Relaxed point defects in TiGeSi10N16 (Pm)

Each is one defect in a periodic cell, named by the atoms that it adds and removes. Nearby atoms may have rearranged, and its site needn't be the most stable one. Unless it was free, the lattice is the bulk crystal's, which may come from another functional.

Si in place of one N atom (Ge4N63Si41Ti4, charge +2, atomic moments summing to 0.7 μB), loosely relaxed in r2SCAN:
112
Lattice="3.8685 5.8805 -6.6223 3.8685 -5.8805 -6.6223 -11.6719 0 -6.6357" pbc="T T T"
Ge -3.59 0.01 -17.388
N -3.534 0.055 -15.577
N -3.79 -2.863 -15.472
N -0.882 0.008 -15.495
N 3.818 0.006 -15.42
Ti -5.268 0.038 -14.956
Ti -5.619 -2.813 -14.853
Ti -5.562 2.785 -14.882
Si 2.199 -0.001 -14.809
Si -2.384 -2.913 -14.459
Si -2.363 2.952 -14.456
Si -2.251 0.02 -14.45
Si 5.19 0.005 -14.364
N -2.295 -1.446 -13.501
N -2.289 1.486 -13.498
N -5.122 0.013 -13.051
N 2.298 -0.011 -13.056
N -5.151 2.92 -13.054
N -5.142 -2.915 -13.042
Si -5.142 -4.401 -12.17
Si 2.399 1.474 -12.215
Si -5.142 4.405 -12.171
Si -5.138 -1.457 -12.132
Si 2.358 -1.471 -12.087
Si -5.134 1.477 -12.123
Si -2.194 -4.394 -11.773
Si -2.18 -1.455 -11.768
Si -2.185 1.486 -11.764
Si -2.185 4.421 -11.774
Si 5.378 -1.461 -11.644
Si 5.381 1.471 -11.645
N -6.677 -4.375 -11.384
N -6.671 4.393 -11.373
N -1.371 -2.923 -11.282
N -6.663 -1.456 -11.318
N -1.333 0.029 -11.305
N -6.632 1.479 -11.263
N -1.337 2.938 -11.296
N -3.79 -4.393 -11.093
N -3.774 -1.443 -11.077
N 6.186 0.009 -11.081
N -3.769 1.477 -11.07
N 3.728 1.461 -11.087
N -3.782 4.396 -11.096
N 1.015 -1.461 -10.974
N 3.747 -1.445 -11.028
N 1.177 1.478 -10.827
Ge -7.515 -2.928 -10.683
Ge -7.525 0.012 -10.684
Ge -7.516 2.948 -10.668
Si 0.179 -2.942 -10.513
Si 0.165 -0.029 -10.485
Si 0.17 2.997 -10.477
Si 2.745 1.514 -9.72
Si -4.017 -4.392 -9.384
Si -4.052 -1.454 -9.369
Si 3.399 -1.495 -9.352
Si -4.055 1.482 -9.36
Si -4.02 4.405 -9.384
N -7.634 -2.924 -8.854
N -4.856 -2.934 -8.91
N -7.617 0.024 -8.867
N -4.856 0.012 -8.89
N -4.867 2.956 -8.903
N 2.651 -2.954 -8.813
N -0.063 -2.92 -8.79
N -0.111 0.01 -8.781
N 2.59 0.036 -8.789
N -0.073 2.94 -8.768
N 2.629 2.941 -8.8
N -10.47 -1.562 -8.672
N -10.462 1.519 -8.658
N -2.454 -4.393 -8.632
N -2.493 -1.456 -8.608
N -2.499 1.483 -8.587
N -2.457 4.4 -8.632
N 4.816 -1.233 -8.397
Ti -9.43 -0.027 -8.283
Si -1.675 -2.919 -8.173
Si -1.721 0.012 -8.122
Si -1.686 2.941 -8.124
Si -6.245 0.018 -7.833
Si 1.299 -2.946 -7.728
Si 1.18 -0.001 -7.66
Si 1.272 2.963 -7.685
Si 4.081 0.23 -7.43
N -6.189 -1.46 -6.885
N -6.201 1.494 -6.886
N 1.35 -4.414 -6.766
N 1.34 -1.475 -6.759
N 1.357 4.432 -6.758
N 1.307 1.48 -6.749
N -1.567 -2.92 -6.426
N -9.018 0.001 -6.427
N -1.523 0.007 -6.391
N -1.531 2.944 -6.388
Si -1.512 -1.458 -5.449
Si -1.504 1.476 -5.437
Si 1.488 -1.473 -5.002
Si 1.487 1.475 -4.995
N -5.248 0.012 -4.665
N 2.308 -2.951 -4.515
N 2.3 0.001 -4.51
N 2.313 2.956 -4.528
N -2.879 -1.454 -4.379
N -0.137 -1.496 -4.401
N -2.883 1.479 -4.389
N -0.129 1.474 -4.387
Si -3.694 0.02 -3.903
Si -0.371 -1.484 -2.679
Si -0.377 1.463 -2.671
N -1.159 -0.011 -2.154

Si in place of one N atom (Ge4N63Si41Ti4, charge +4, atomic moments summing to 0.7 μB), loosely relaxed in r2SCAN:
112
Lattice="3.8685 5.8805 -6.6223 3.8685 -5.8805 -6.6223 -11.6719 0 -6.6357" pbc="T T T"
Ge -3.669 0.047 -17.416
N -0.864 0.047 -15.497
N -3.568 0.229 -15.547
N -3.839 -2.751 -15.442
N 3.807 0.008 -15.438
N -6.625 -1.276 -15.09
Ti -5.767 -3.068 -14.936
Ti -5.591 2.687 -14.874
Si 2.201 0.021 -14.818
Ti -4.479 -0.959 -14.591
Si -2.375 -2.899 -14.46
Si -2.178 0.164 -14.457
Si 5.17 -0.022 -14.378
Si -2.377 3.017 -14.438
Si -6.74 0.262 -14.243
N -2.503 -1.347 -13.539
N -2.297 1.558 -13.473
N -5.231 -2.863 -13.083
N 2.307 0.004 -13.072
N -5.364 -0.003 -13.01
N -5.213 2.921 -13.038
Si -5.173 -4.379 -12.164
Si 2.4 1.489 -12.233
Si 2.363 -1.454 -12.094
Si -5.186 1.501 -12.069
Si -5.17 4.414 -12.134
Si -5.265 -1.486 -12.013
Si -2.209 -4.355 -11.768
Si -2.192 4.457 -11.761
Si 5.36 -1.465 -11.667
Si -2.243 -1.404 -11.734
Si -2.197 1.532 -11.733
Si 5.36 1.452 -11.696
N -6.692 -4.348 -11.351
N -1.393 -2.865 -11.331
N -1.357 0.054 -11.317
N -1.354 2.975 -11.278
N -6.676 4.424 -11.287
N -6.746 -1.456 -11.219
N 6.191 0.001 -11.201
N -6.693 1.498 -11.235
N -3.815 -4.339 -11.104
N -3.844 -1.41 -11.064
N -3.804 1.48 -11.063
N 3.725 1.452 -11.101
N -3.798 4.409 -11.089
N 1.001 -1.44 -11.015
N 3.753 -1.44 -11.026
N 1.172 1.487 -10.847
Ge -7.567 2.978 -10.68
Ge -7.59 -2.939 -10.644
Ge -7.589 0.033 -10.635
Si 0.174 -2.908 -10.549
Si 0.171 -0.015 -10.498
Si 0.176 3.016 -10.482
Si 2.732 1.47 -9.736
Si -4.003 -4.338 -9.389
Si -4.007 4.43 -9.38
Si 3.475 -1.464 -9.335
Si -4.055 -1.421 -9.328
Si -4.048 1.5 -9.334
N -4.873 -2.899 -8.892
N -4.873 0.044 -8.864
N -4.874 2.99 -8.88
N -7.677 -2.874 -8.81
N -0.04 -2.902 -8.823
N 2.747 -2.95 -8.781
N -0.069 0.023 -8.787
N 2.669 0.011 -8.791
N -7.654 0.132 -8.823
N -0.068 2.945 -8.778
N 2.624 2.898 -8.82
N -2.444 -4.362 -8.658
N -10.483 -1.7 -8.663
N -2.474 -1.431 -8.638
N -2.486 1.501 -8.604
N -2.461 4.419 -8.637
Si -1.648 -2.895 -8.188
Ti -9.435 -0.175 -8.242
Si -1.683 0.032 -8.135
Si -1.673 2.962 -8.134
Si 1.324 -2.946 -7.755
Si -6.257 0.064 -7.811
Si 1.267 -0.015 -7.685
Si 1.279 2.938 -7.699
N -6.223 -1.408 -6.873
N -6.237 1.544 -6.881
N 1.339 -4.421 -6.808
N 1.372 -1.49 -6.775
N 1.356 1.465 -6.757
N 1.354 4.4 -6.771
N -1.559 -2.903 -6.445
N -9.064 0.007 -6.399
N -1.53 0.02 -6.408
N -1.526 2.962 -6.403
Si -1.519 -1.443 -5.468
Si -1.523 1.49 -5.47
Si 1.473 -1.495 -5.028
Si 1.46 1.451 -5.017
N -5.266 0.055 -4.671
N 2.276 -2.981 -4.511
N 2.293 -0.019 -4.542
N -0.14 -1.5 -4.414
N -2.891 -1.435 -4.404
N -2.893 1.504 -4.404
N -0.15 1.463 -4.416
N 2.263 2.938 -4.45
Si -3.699 0.039 -3.915
Si -0.396 -1.538 -2.701
Si -0.446 1.404 -2.724
N -1.193 -0.065 -2.186
N 1.139 1.291 -2.044

Si in place of one N atom (Ge4N63Si41Ti4, charge -2, atomic moments summing to 0.8 μB), loosely relaxed in r2SCAN:
112
Lattice="3.8685 5.8805 -6.6223 3.8685 -5.8805 -6.6223 -11.6719 0 -6.6357" pbc="T T T"
Ge -3.684 0 -17.235
N -3.805 0.001 -15.43
N -1.008 0.002 -15.439
N 3.791 0.005 -15.444
Ti -5.584 -2.883 -14.861
Si 2.199 0.006 -14.759
Ti -5.675 0.123 -14.716
Ti -5.707 2.777 -14.729
Si -2.417 -2.94 -14.432
Si -2.44 0.001 -14.413
Si 5.182 0.003 -14.404
Si -2.449 2.939 -14.414
N -2.358 -1.481 -13.464
Si -7.383 1.441 -13.503
N -2.353 1.47 -13.452
N -5.173 -2.947 -12.989
N 2.351 0.006 -13.027
N -4.977 -0.047 -12.916
N -4.99 2.981 -12.929
Si -5.2 -4.413 -12.101
Si -5.143 -1.495 -12.069
Si 2.364 -1.47 -12.095
Si -5.071 1.471 -12.129
Si 2.382 1.471 -12.064
Si -5.145 4.428 -12.079
Si -2.246 -4.41 -11.734
Si -2.226 -1.477 -11.728
Si 5.368 -1.466 -11.706
Si -2.206 1.471 -11.722
Si 5.384 1.471 -11.709
Si -2.228 4.418 -11.73
N -1.406 -2.951 -11.271
N -1.4 -0.009 -11.268
N 6.207 0.001 -11.25
N -6.653 1.469 -11.347
N -1.4 2.951 -11.27
N -6.687 -4.41 -11.241
N -6.653 -1.488 -11.24
N -6.656 4.425 -11.248
N 0.964 -1.477 -11.06
N 3.751 -1.478 -11.076
N 0.955 1.471 -11.069
N -3.832 -4.412 -11.028
N -3.792 -1.516 -10.99
N -3.773 1.472 -10.992
N 3.783 1.471 -11.049
N -3.796 4.45 -10.996
Ge -7.542 -0.011 -10.704
Ge -7.54 2.95 -10.7
Ge -7.555 -2.942 -10.607
Si 0.165 -2.943 -10.545
Si 0.176 -0.001 -10.54
Si 0.176 2.944 -10.54
Si 3.467 -1.455 -9.358
Si -4.077 -4.409 -9.314
Si -4.063 -1.48 -9.296
Si -4.051 1.47 -9.305
Si 3.562 1.481 -9.287
Si -4.062 4.42 -9.3
N 2.588 -0.004 -8.952
N 2.573 2.956 -8.961
N 2.664 -2.942 -8.862
N -7.631 0.018 -8.879
N -7.629 2.924 -8.877
N -7.69 -2.945 -8.802
N -4.882 -2.942 -8.817
N -0.076 -2.939 -8.82
N -4.861 0.002 -8.826
N -0.093 -0.006 -8.825
N -4.861 2.939 -8.828
N -0.097 2.951 -8.826
N 5.015 -1.437 -8.676
N -2.491 -4.408 -8.59
N -2.49 -1.473 -8.563
N -10.477 1.466 -8.645
N -2.488 1.47 -8.567
N -2.491 4.416 -8.566
Ti -9.454 -0.069 -8.243
Si -1.668 -2.944 -8.135
Si -1.673 0 -8.135
Si -1.676 2.942 -8.135
Si 1.315 -2.936 -7.781
Si -6.288 0.002 -7.811
Si 1.302 0.005 -7.796
Si 1.297 2.943 -7.798
N -6.247 1.471 -6.851
N 1.352 -4.407 -6.832
N -6.231 -1.458 -6.844
N 1.353 -1.463 -6.831
N 1.257 1.474 -6.835
N 1.35 4.41 -6.832
N -1.517 -2.945 -6.403
N -9.043 0.004 -6.37
N -1.53 0.002 -6.406
N -1.532 2.94 -6.406
Si -1.505 -1.468 -5.472
Si -1.495 1.471 -5.463
Si 1.498 -1.472 -5.081
Si 1.496 1.472 -5.094
N 2.336 -2.939 -4.625
N -5.276 0.01 -4.65
N 2.307 0.002 -4.579
N 2.313 2.94 -4.589
N -0.118 -1.46 -4.452
N -2.907 -1.46 -4.44
N -2.897 1.471 -4.426
N -0.111 1.472 -4.429
Si -3.705 0.005 -3.924
Si -0.406 -1.48 -2.735
Si -0.369 1.473 -2.71
N -1.206 0.009 -2.24
N 1.139 -1.517 -2.045

Ge in place of one N atom (Ge5N63Si40Ti4, charge +1, atomic moments summing to 1.6 μB), loosely relaxed in r2SCAN:
112
Lattice="3.8685 5.8805 -6.6223 3.8685 -5.8805 -6.6223 -11.6719 0 -6.6357" pbc="T T T"
Ge -3.672 -0.018 -17.304
N -3.785 0.01 -15.475
N -1.01 -0.006 -15.501
N 3.792 -0.014 -15.406
Ti -5.492 2.703 -15.274
Ti -5.586 -2.938 -14.865
Ti -5.597 0.112 -14.88
Si 2.191 -0.011 -14.744
Si -2.379 -2.944 -14.415
Si -2.393 -0.001 -14.434
Si 5.166 -0.012 -14.358
Si -2.332 2.939 -14.431
Ge -7.432 2.901 -13.582
N -2.351 -1.467 -13.477
N -2.35 1.468 -13.483
N -5.269 2.923 -13.119
N -5.173 -2.948 -13.011
N -5.183 0.01 -13.032
N 2.341 -0.009 -13.008
Si -5.152 -4.427 -12.134
Si -5.158 -1.465 -12.139
Si 2.348 -1.481 -12.07
Si -5.159 1.473 -12.14
Si 2.354 1.459 -12.06
Si -5.152 4.38 -12.148
Si -2.21 -4.419 -11.738
Si -2.213 -1.472 -11.737
Si 5.344 -1.493 -11.651
Si 5.361 1.444 -11.665
Si -2.211 1.466 -11.743
Si -2.212 4.404 -11.744
N -6.677 -4.445 -11.333
N -1.401 -2.945 -11.267
N -6.683 -1.451 -11.338
N -1.403 -0.002 -11.259
N -6.683 1.473 -11.293
N -1.398 2.936 -11.28
N -6.691 4.381 -11.321
N 6.181 -0.018 -11.175
N -3.807 -4.429 -11.055
N -3.811 -1.465 -11.058
N -3.816 1.485 -11.067
N -3.818 4.378 -11.066
N 0.971 -1.477 -11.008
N 3.733 -1.487 -11.031
N 0.966 1.462 -11.019
N 3.76 1.458 -11.022
Ge -7.463 -2.946 -10.726
Ge -7.543 -0.005 -10.669
Ge -7.549 2.927 -10.612
Si 0.164 -2.947 -10.515
Si 0.167 -0.006 -10.514
Si 0.161 2.93 -10.522
Si -4.038 -4.423 -9.34
Si -4.036 -1.471 -9.341
Si 3.482 -1.483 -9.314
Si -4.06 1.462 -9.346
Si 3.532 1.454 -9.291
Si -4.063 4.402 -9.345
N -7.519 -2.926 -8.902
N -4.816 -2.947 -8.851
N -7.649 0.006 -8.85
N -4.874 -0.009 -8.873
N -4.872 2.932 -8.865
N 2.594 2.916 -8.85
N -0.066 -2.951 -8.787
N 2.692 -2.955 -8.796
N -0.06 -0.006 -8.784
N 2.7 -0.011 -8.781
N -0.113 2.931 -8.8
N -7.629 2.951 -8.815
N 5.063 -1.433 -8.665
N -2.479 -4.424 -8.588
N -2.473 -1.475 -8.592
N -10.476 1.402 -8.649
N -2.499 1.456 -8.595
N -2.506 4.408 -8.586
N 4.903 4.222 -8.482
Ti -9.463 -0.111 -8.236
Si -1.669 -2.951 -8.125
Si -1.667 -0.005 -8.129
Si -1.706 2.932 -8.127
Si -6.264 -0.004 -7.815
Si 1.313 -2.954 -7.744
Si 1.317 -0.013 -7.732
Si 1.239 2.919 -7.745
N -6.223 -1.474 -6.861
N -6.218 1.462 -6.855
N 1.372 -4.417 -6.778
N 1.376 -1.494 -6.773
N 1.351 1.461 -6.773
N 1.353 4.388 -6.782
N -1.527 -2.952 -6.387
N -9.034 -0.024 -6.405
N -1.534 -0.008 -6.391
N -1.543 2.929 -6.393
Si -1.518 -1.478 -5.457
Si -1.522 1.461 -5.446
Si 1.489 -1.482 -5.039
Si 1.473 1.455 -5.022
N -5.269 -0.011 -4.64
N 2.303 -0.021 -4.533
N 2.297 2.921 -4.505
N 2.309 -2.962 -4.442
N -2.888 -1.479 -4.382
N -0.122 -1.48 -4.41
N -2.903 1.462 -4.39
N -0.136 1.455 -4.4
Si -3.704 -0.008 -3.888
Si -0.468 -1.486 -2.726
Si -0.392 1.452 -2.686
N -1.216 -0.009 -2.197

Ge in place of one N atom (Ge5N63Si40Ti4, charge +3), loosely relaxed in r2SCAN:
112
Lattice="3.8685 5.8805 -6.6223 3.8685 -5.8805 -6.6223 -11.6719 0 -6.6357" pbc="T T T"
Ge -3.61 0.008 -17.384
N -3.586 0.084 -15.554
N -3.791 -2.835 -15.476
N -0.909 0.012 -15.5
N 3.817 0.002 -15.42
Ti -5.313 -0.049 -14.972
Ti -5.613 -2.911 -14.878
Ti -5.553 2.828 -14.906
Si 2.199 -0.001 -14.811
Si -2.378 -2.905 -14.449
Si -2.265 0.031 -14.441
Si 5.188 -0.005 -14.364
Si -2.355 2.967 -14.447
N -2.317 -1.435 -13.5
N -2.312 1.497 -13.494
N -5.174 0.024 -13.063
N 2.298 -0.013 -13.062
N -5.171 2.928 -13.064
N -5.165 -2.922 -13.046
Si -5.144 -4.398 -12.153
Si 2.398 1.473 -12.23
Si -5.146 4.411 -12.155
Si -5.157 -1.468 -12.134
Si 2.355 -1.472 -12.09
Si -5.111 1.49 -12.12
Si -2.194 -4.387 -11.762
Si -2.187 -1.449 -11.763
Si -2.18 1.492 -11.758
Si -2.183 4.427 -11.765
Si 5.368 1.462 -11.653
Si 5.363 -1.471 -11.641
N -6.673 -4.38 -11.353
N -6.673 4.394 -11.354
N -1.379 -2.914 -11.277
N -6.688 -1.451 -11.332
N -1.339 0.034 -11.305
N -6.68 1.47 -11.346
N -1.337 2.943 -11.293
N -3.792 -4.388 -11.087
N -3.792 -1.43 -11.087
N 6.176 0.005 -11.072
N -3.771 1.481 -11.064
N 3.721 1.457 -11.091
N -3.785 4.393 -11.091
N 1.005 -1.463 -10.99
N 3.74 -1.448 -11.034
N 1.175 1.478 -10.838
Ge -7.527 -2.93 -10.691
Ge -7.535 2.951 -10.681
Ge -7.531 0.003 -10.645
Si 0.18 -2.939 -10.517
Si 0.166 -0.034 -10.489
Si 0.173 3 -10.48
Si 2.716 1.48 -9.738
Si -4.019 -4.389 -9.378
Si -4.05 -1.45 -9.37
Si -4.024 4.409 -9.377
Si 3.442 -1.483 -9.341
Si -4.047 1.486 -9.347
N -7.633 -2.902 -8.853
N -4.86 -2.928 -8.907
N -4.86 0.017 -8.891
N -4.873 2.956 -8.904
N -0.054 -2.923 -8.792
N 2.683 -2.95 -8.8
N -0.101 0.007 -8.783
N 2.613 0.017 -8.8
N -7.614 0.061 -8.842
N -0.062 2.939 -8.77
N 2.66 2.904 -8.787
N -10.472 -1.566 -8.674
N -10.472 1.455 -8.671
N -2.456 -4.394 -8.634
N -2.488 -1.455 -8.623
N -2.49 1.484 -8.592
N -2.461 4.4 -8.635
N 4.965 -1.322 -8.546
Ti -9.428 -0.046 -8.256
Si -1.669 -2.919 -8.181
Si -1.711 0.01 -8.127
Si -1.679 2.943 -8.127
Si -6.23 0.03 -7.815
Si 1.314 -2.954 -7.735
Si 1.209 -0.023 -7.684
Si 1.281 2.952 -7.685
Ge 4.146 0.594 -7.135
N -6.192 -1.45 -6.877
N -6.202 1.505 -6.879
N 1.363 -4.422 -6.77
N 1.365 -1.485 -6.761
N 1.351 1.46 -6.755
N 1.373 4.42 -6.758
N -1.565 -2.918 -6.434
N -9.028 0.004 -6.409
N -1.524 0.006 -6.397
N -1.525 2.943 -6.394
Si -1.513 -1.459 -5.458
Si -1.511 1.475 -5.447
Si 1.486 -1.484 -5.009
Si 1.478 1.461 -4.995
N -5.248 0.017 -4.663
N 2.295 -2.965 -4.49
N 2.315 -0.011 -4.528
N 2.307 2.939 -4.529
N -2.873 -1.454 -4.378
N -0.135 -1.501 -4.407
N -2.882 1.481 -4.39
N -0.134 1.463 -4.396
Si -3.691 0.021 -3.901
Si -0.381 -1.495 -2.692
Si -0.394 1.45 -2.684
N -1.167 -0.027 -2.165

Ge in place of one N atom (Ge5N63Si40Ti4, charge +5), loosely relaxed in r2SCAN:
112
Lattice="3.8685 5.8805 -6.6223 3.8685 -5.8805 -6.6223 -11.6719 0 -6.6357" pbc="T T T"
Ge -3.68 0.052 -17.363
N -0.957 0.059 -15.489
N -3.759 0.342 -15.493
N -3.864 -2.682 -15.415
N -6.471 -1.499 -15.287
N -6.566 4.005 -15.274
Ti -5.717 -3.195 -14.878
Si 2.209 0.014 -14.837
Ti -5.403 2.578 -14.845
Ti -4.766 -0.869 -14.572
Si -2.409 -2.856 -14.431
Si 5.18 -0.052 -14.404
Si -2.291 0.183 -14.446
N -2.53 -1.324 -13.531
N -2.336 1.589 -13.463
N 2.339 -0.012 -13.092
N -5.231 -2.869 -13.037
N -5.2 0.02 -12.966
N -5.181 2.924 -13.015
Si 2.43 1.482 -12.292
Si -5.159 -4.379 -12.13
Si 2.397 -1.458 -12.097
Si -5.15 1.479 -12.055
Si -5.17 4.423 -12.1
Si -5.218 -1.451 -12.009
Si -2.21 -4.339 -11.755
Si 5.378 -1.495 -11.677
Si -2.247 -1.393 -11.749
Si 5.392 1.422 -11.733
Si -2.213 1.546 -11.728
Si -2.206 4.482 -11.74
N -6.661 -4.362 -11.286
N -1.383 -2.851 -11.337
N -1.362 0.069 -11.332
N -1.359 2.991 -11.291
N -6.705 -1.436 -11.212
N 6.207 -0.025 -11.247
N -6.686 1.507 -11.241
N -6.665 4.436 -11.236
N -3.805 -4.349 -11.074
N 3.742 1.439 -11.134
N -3.803 4.431 -11.06
N 3.772 -1.455 -11.026
N -3.817 -1.423 -11.03
N 1.017 -1.44 -11.035
N -3.793 1.517 -11.018
N 1.178 1.479 -10.888
Ge -7.55 -2.922 -10.671
Si 0.182 -2.911 -10.575
Ge -7.549 0.032 -10.61
Ge -7.548 2.987 -10.633
Si 0.158 -0.026 -10.55
Si 0.169 3.021 -10.533
Si 2.687 1.408 -9.839
Si -4.024 -4.345 -9.363
Si -4.051 4.448 -9.353
Si 3.611 -1.528 -9.308
Si -4.047 -1.413 -9.315
Si -4.063 1.517 -9.306
N -4.85 -2.889 -8.856
N -0.029 -2.916 -8.85
N -4.899 3 -8.852
N 2.779 -2.994 -8.787
N -7.622 -2.756 -8.81
N -0.073 0.025 -8.828
N 2.726 0.008 -8.76
N -4.877 0.051 -8.847
N -7.667 0.181 -8.805
N 2.664 2.789 -8.772
N -0.086 2.929 -8.822
N -0.05 5.868 -8.841
N -2.45 -4.375 -8.647
N -2.464 -1.429 -8.626
N -2.494 1.5 -8.578
N -2.484 4.425 -8.629
Si -1.641 -2.901 -8.209
Ti -9.421 -0.278 -8.217
Si -1.688 0.03 -8.142
Si -1.696 2.968 -8.143
Si 1.341 -2.996 -7.794
Si -6.2 -2.825 -7.78
Si -6.259 0.093 -7.792
Si 1.223 -0.114 -7.742
Si 1.209 2.95 -7.736
Ge 3.581 1.392 -7.237
N -6.259 1.569 -6.865
N 1.344 -4.457 -6.838
N 1.365 -1.537 -6.803
N -6.224 -1.375 -6.848
N 1.506 1.418 -6.798
N 1.344 4.369 -6.795
N -1.525 -2.902 -6.465
N -9.074 0.007 -6.386
N -1.454 0.014 -6.42
N -1.461 2.956 -6.418
Si -1.479 -1.454 -5.475
Si -1.504 1.485 -5.483
Si 1.512 -1.535 -5.055
Si 1.488 1.419 -4.966
N -5.257 0.069 -4.666
N 2.324 -3.012 -4.565
N 2.353 -0.049 -4.622
N 2.336 2.896 -4.589
N -0.099 -1.537 -4.412
N -2.862 -1.442 -4.42
N -0.128 1.439 -4.435
N -2.873 1.501 -4.43
Si -3.686 0.039 -3.937
Si -0.318 -1.586 -2.695
Si -0.411 1.353 -2.727
N -1.166 -0.135 -2.194
N 1.175 1.163 -2.102

Ge in place of one N atom (Ge5N63Si40Ti4, charge -1, atomic moments summing to 1.4 μB), loosely relaxed in r2SCAN:
112
Lattice="3.8685 5.8805 -6.6223 3.8685 -5.8805 -6.6223 -11.6719 0 -6.6357" pbc="T T T"
Ge -3.685 0.001 -17.252
N -3.795 0.008 -15.439
N -1.004 0.001 -15.442
N 3.798 0.001 -15.445
Ti -5.598 -2.876 -14.842
Si 2.203 0.001 -14.768
Ti -5.634 0.167 -14.79
Ti -5.635 2.77 -14.791
Si -2.413 -2.94 -14.419
Si -2.426 0.002 -14.414
Si 5.187 -0.002 -14.407
Si -2.426 2.94 -14.414
N -2.367 -1.475 -13.463
Ge -7.457 1.464 -13.477
N -2.362 1.471 -13.454
N -5.188 -2.943 -12.981
N 2.346 -0.001 -13.036
N -5.065 -0.026 -12.939
N -5.066 2.965 -12.94
Si -5.195 -4.411 -12.094
Si -5.16 -1.484 -12.077
Si 2.367 -1.472 -12.096
Si -5.079 1.47 -12.101
Si 2.365 1.469 -12.094
Si -5.16 4.422 -12.077
Si -2.24 -4.411 -11.728
Si -2.229 -1.475 -11.726
Si 5.369 -1.468 -11.705
Si -2.203 1.47 -11.724
Si 5.386 1.47 -11.723
Si -2.23 4.415 -11.726
N -1.408 -2.946 -11.268
N -1.4 -0.008 -11.273
N -6.645 1.47 -11.284
N -1.4 2.948 -11.273
N -6.686 -4.41 -11.244
N -6.671 -1.475 -11.246
N 6.202 0.002 -11.239
N -6.671 4.415 -11.247
N 0.971 -1.475 -11.055
N 3.755 -1.475 -11.07
N 0.961 1.47 -11.067
N 3.773 1.469 -11.09
N -3.829 -4.411 -11.028
N -3.806 -1.495 -11.005
N -3.772 1.469 -10.994
N -3.806 4.433 -11.006
Ge -7.546 -0.01 -10.653
Ge -7.546 2.95 -10.654
Ge -7.553 -2.941 -10.629
Si 0.167 -2.942 -10.547
Si 0.173 -0.003 -10.547
Si 0.173 2.943 -10.547
Si 3.475 -1.457 -9.353
Si 3.554 1.471 -9.361
Si -4.068 -4.411 -9.314
Si -4.061 -1.476 -9.303
Si -4.052 1.47 -9.299
Si -4.061 4.416 -9.303
N 2.674 -2.94 -8.857
N 2.618 0.004 -8.913
N 2.617 2.937 -8.913
N -7.664 -2.946 -8.816
N -4.874 -2.941 -8.821
N -0.071 -2.939 -8.822
N -7.644 0.012 -8.842
N -4.868 0.001 -8.828
N -0.089 -0.005 -8.831
N -7.644 2.93 -8.843
N -4.868 2.939 -8.828
N -0.09 2.947 -8.831
N 5.021 -1.402 -8.654
N -10.473 1.47 -8.652
N -2.485 -4.41 -8.597
N -2.487 -1.471 -8.579
N -2.487 1.47 -8.57
N -2.487 4.411 -8.579
Ti -9.466 -0.065 -8.22
Si -1.666 -2.941 -8.145
Si -1.672 -0.001 -8.139
Si -1.672 2.941 -8.139
Si 1.318 -2.937 -7.784
Si -6.281 0.001 -7.796
Si 1.292 0.003 -7.794
Si 1.291 2.939 -7.794
N 1.365 -4.409 -6.839
N -6.236 -1.464 -6.84
N 1.358 -1.464 -6.83
N -6.244 1.471 -6.843
N 1.259 1.471 -6.83
N 1.357 4.406 -6.83
N -1.523 -2.941 -6.413
N -9.056 0.001 -6.359
N -1.525 -0.001 -6.409
N -1.525 2.939 -6.409
Si -1.502 -1.47 -5.474
Si -1.497 1.469 -5.467
Si 1.501 -1.472 -5.083
Si 1.49 1.47 -5.086
N 2.333 -2.942 -4.616
N -5.277 0.005 -4.646
N 2.321 0.003 -4.592
N 2.321 2.938 -4.593
N -2.898 -1.465 -4.433
N -0.114 -1.468 -4.448
N -2.897 1.47 -4.429
N -0.113 1.469 -4.427
Si -3.701 0.002 -3.925
Si -0.393 -1.483 -2.731
Si -0.371 1.47 -2.711
N -1.194 0.001 -2.234
N 1.152 -1.539 -2.031
